Relaxed point defects in Mg2CuAlSe4 (I-4)

Each is one defect in a periodic cell, named by the atoms that it adds and removes. Nearby atoms may have rearranged, and its site needn't be the most stable one. Unless it was free, the lattice is the bulk crystal's, which may come from another functional.

One Se vacancy (Al8Cu8Mg16Se31), relaxed in r2SCAN:
63
Lattice="-11.5437 0 0 0 -11.5437 0 17.3155 17.3155 11.4644" pbc="T T T"
Mg -5.796 -5.819 0.045
Mg 0.018 -5.815 0.047
Al -8.666 -2.858 0.005
Al -2.865 -2.892 0.012
Al -2.848 -8.682 0.054
Mg 0.132 0.024 0.125
Al -8.721 -8.923 0.226
Se -4.217 -4.287 1.45
Se 1.589 -4.3 1.437
Se -1.544 -1.459 1.44
Se -7.508 -1.293 1.431
Se -4.201 1.453 1.446
Se -7.376 -7.321 1.471
Se -1.481 -7.333 1.507
Cu 2.357 0.752 1.9
Cu -2.851 -5.783 2.849
Mg -5.847 -2.792 2.829
Mg 0.239 2.697 2.786
Cu 2.908 -5.783 2.869
Mg 0.03 -2.867 2.896
Cu -2.873 -0.001 2.882
Mg -5.76 2.87 2.926
Se 1.45 -1.161 4.178
Se -1.393 -4.464 4.31
Se 4.352 -4.428 4.294
Se -4.368 -1.3 4.304
Se -1.373 1.326 4.274
Se 4.291 1.292 4.254
Se 1.446 4.415 4.294
Se -4.329 4.471 4.322
Mg -2.885 -2.883 5.719
Mg 2.853 -2.807 5.661
Al 0.013 -0.01 5.715
Al 5.73 0.02 5.714
Mg -2.863 2.871 5.732
Mg 2.92 2.867 5.749
Al 0.019 5.743 5.725
Al 5.779 5.797 5.728
Se 1.34 7.199 7.138
Se 1.32 1.402 7.174
Se 7.102 1.38 7.174
Se 10.252 4.335 7.17
Se 4.476 4.366 7.163
Se 7.09 7.209 7.165
Se 4.459 10.111 7.166
Se 10.24 10.117 7.163
Cu 5.776 2.863 8.589
Cu 11.548 2.853 8.626
Mg 2.924 5.791 8.625
Mg 8.671 5.773 8.589
Cu 11.559 8.645 8.615
Cu 5.787 8.673 8.643
Mg 2.889 11.526 8.624
Mg 8.634 11.454 8.679
Se 7.223 4.217 10.039
Se 13.029 4.19 10.044
Se 4.378 7.313 10.126
Se 10.067 7.332 10.065
Se 13.034 9.942 10.087
Se 4.33 13.089 10.068
Se 10.067 13.099 10.073
Se 7.264 9.838 10.193
Mg 11.548 17.306 11.458
